Relaxed surfaces of InVCr2K2S8 (C2/m)

Miller indices refer to the conventional cell with roughly a = 12.1 Å, b = 7.1 Å, c = 8.7 Å, beta = 117.4°. A slab's termination, or an adsorbate's site, needn't be the most stable one. Unless it was free, the lattice is the bulk crystal's, which may come from another functional.

A (001) slab (4 Cr, 2 In, 4 K, 16 S and 2 V atoms, net moment 12 μB), relaxed in r2SCAN with the first 18 atoms held:
28
Lattice="7.0454 0 0 -3.4083 6.1661 0 0 0 30.7489" pbc="T T F"
Cr 1.756 1.042 11.539
V 5.279 1.042 11.539
In 0.052 4.125 11.539
Cr 3.575 4.125 11.539
S 6.992 0.032 12.837
S 3.532 0.151 12.928
S 1.887 3.042 12.897
S 5.214 3.002 12.928
K 0.037 4.134 15.299
K 3.527 2.075 15.45
S -1.65 3.207 17.821
S 0.033 6.058 17.821
S 7.026 0.011 17.912
S 1.677 3.167 17.852
Cr -0.01 2.084 19.209
In 3.512 2.084 19.209
V -1.715 5.167 19.209
Cr 1.808 5.167 19.209
K 0.066 4.117 8.072
S -0.016 1.912 10.147
S 1.956 5.255 10.147
S 3.559 2.057 10.225
S -1.795 5.215 10.178
S 0.005 4.152 20.524
S 1.608 0.954 20.601
S 5.359 0.994 20.571
S 3.58 4.297 20.601
K 3.498 2.092 22.677

A (001) slab with H added as an adsorbate (4 Cr, 1 H, 2 In, 4 K, 16 S and 2 V atoms, net moment 13 μB), relaxed in r2SCAN with the first 14 atoms held:
29
Lattice="7.0454 0 0 -3.4083 6.1661 0 0 0 30.7489" pbc="T T F"
K 0.066 4.117 6.822
S -0.016 1.912 8.897
S -1.795 5.215 8.928
S 1.956 5.255 8.897
S 3.559 2.057 8.975
Cr 1.756 1.042 10.289
V 5.279 1.042 10.289
In 0.052 4.125 10.289
Cr 3.575 4.125 10.289
S 6.992 0.032 11.587
S 1.887 3.042 11.647
S 3.532 0.151 11.678
S 5.214 3.002 11.678
K 0.037 4.134 14.049
K 3.547 2.064 14.179
S 6.912 0.079 16.474
S -1.651 3.224 16.599
S 1.676 3.167 16.573
S 0.016 6.051 16.599
V -1.996 5.333 17.779
Cr 0.006 2.03 17.918
In 3.532 2.072 17.911
Cr 1.864 5.179 17.918
S 0.03 4.138 19.091
S 1.611 0.962 19.338
S 5.381 0.982 19.314
S 3.575 4.291 19.338
H 0.192 4.043 20.428
K 3.523 2.078 21.354

A (001) slab (4 Cr, 2 In, 4 K, 16 S and 2 V atoms, net moment 12 μB), relaxed in r2SCAN with the first 14 atoms held:
28
Lattice="7.0454 0 0 -3.4083 6.1661 0 0 0 30.7489" pbc="T T F"
K 0.066 4.117 6.822
S -0.016 1.912 8.897
S -1.795 5.215 8.928
S 1.956 5.255 8.897
S 3.559 2.057 8.975
Cr 1.756 1.042 10.289
V 5.279 1.042 10.289
In 0.052 4.125 10.289
Cr 3.575 4.125 10.289
S 6.992 0.032 11.587
S 1.887 3.042 11.647
S 3.532 0.151 11.678
S 5.214 3.002 11.678
K 0.037 4.134 14.049
K 3.53 2.073 14.19
S 6.977 0.04 16.55
S 1.656 3.179 16.605
S -1.657 3.27 16.59
S -0.026 6.035 16.59
In 3.539 2.068 17.834
Cr -0.045 2.139 17.963
Cr 1.743 5.17 17.963
V -2.014 5.343 17.973
S -0.029 4.173 19.215
S 1.594 0.979 19.348
S 5.315 1.021 19.303
S 3.552 4.297 19.348
K 3.511 2.085 21.406

A (001) slab with OH added as an adsorbate (4 Cr, 1 H, 2 In, 4 K, 1 O, 16 S and 2 V atoms, net moment 13 μB), relaxed in r2SCAN with the first 14 atoms held:
30
Lattice="7.0454 0 0 -3.4083 6.1661 0 0 0 30.7489" pbc="T T F"
K 0.066 4.117 6.822
S -0.016 1.912 8.897
S -1.795 5.215 8.928
S 1.956 5.255 8.897
S 3.559 2.057 8.975
Cr 1.756 1.042 10.289
V 5.279 1.042 10.289
In 0.052 4.125 10.289
Cr 3.575 4.125 10.289
S 6.992 0.032 11.587
S 1.887 3.042 11.647
S 3.532 0.151 11.678
S 5.214 3.002 11.678
K 0.037 4.134 14.049
K 3.543 2.05 14.173
S 6.94 0.107 16.458
S 1.71 3.216 16.545
S -1.693 3.264 16.564
S 0.027 6.033 16.652
Cr 0.003 2.114 17.837
V -1.999 5.354 17.808
In 3.525 2.092 17.917
Cr 1.915 5.212 17.929
S 0.045 4.176 19.049
S 1.579 1.059 19.337
S 5.407 1.051 19.285
S 3.593 4.323 19.344
H 0.289 2.778 20.627
O 0.14 3.742 20.684
K 3.575 2.12 21.393

A (001) slab with OH added as an adsorbate (4 Cr, 1 H, 2 In, 4 K, 1 O, 16 S and 2 V atoms, net moment 13 μB), relaxed in r2SCAN with the first 14 atoms held:
30
Lattice="7.0454 0 0 -3.4083 6.1661 0 0 0 30.7489" pbc="T T F"
K 0.066 4.117 6.822
S -0.016 1.912 8.897
S -1.795 5.215 8.928
S 1.956 5.255 8.897
S 3.559 2.057 8.975
Cr 1.756 1.042 10.289
V 5.279 1.042 10.289
In 0.052 4.125 10.289
Cr 3.575 4.125 10.289
S 6.992 0.032 11.587
S 1.887 3.042 11.647
S 3.532 0.151 11.678
S 5.214 3.002 11.678
K 0.037 4.134 14.049
K 3.44 2.051 14.166
S -1.717 3.18 16.466
S -0.076 6.072 16.602
S 1.548 3.079 16.739
S 3.453 6.133 16.792
In 3.56 2.141 17.888
Cr -0.224 2.049 17.989
V -1.659 4.999 17.977
Cr 1.664 5.137 18.041
S 1.457 0.934 19.254
S 5.191 0.97 19.4
S -0.169 4.119 19.425
S 3.45 4.257 19.413
H -2.847 5.881 20.76
O 1.093 0.543 20.859
K 3.243 2.014 21.468

A (001) slab (4 Cr, 2 In, 4 K, 16 S and 2 V atoms, net moment 12 μB), relaxed in r2SCAN with the first 14 atoms held:
28
Lattice="7.0454 0 0 -3.4083 6.1661 0 0 0 30.7489" pbc="T T F"
K 0.066 4.117 6.822
S -0.016 1.912 8.897
S -1.795 5.215 8.928
S 1.956 5.255 8.897
S 3.559 2.057 8.975
Cr 1.756 1.042 10.289
V 5.279 1.042 10.289
In 0.052 4.125 10.289
Cr 3.575 4.125 10.289
S 6.992 0.032 11.587
S 1.887 3.042 11.647
S 3.532 0.151 11.678
S 5.214 3.002 11.678
K 0.037 4.134 14.049
K 3.502 2.092 14.184
S -1.658 3.202 16.571
S 1.676 3.157 16.608
S 0.028 6.062 16.566
S 7.02 0.006 16.742
Cr -0.01 2.049 17.968
In 3.467 2.107 18.019
V -1.477 5.027 17.956
Cr 1.831 5.17 17.972
S 1.602 0.917 19.332
S 5.339 0.999 19.317
S 3.601 4.308 19.337
S 0.003 4.149 19.385
K 3.454 2.11 21.428
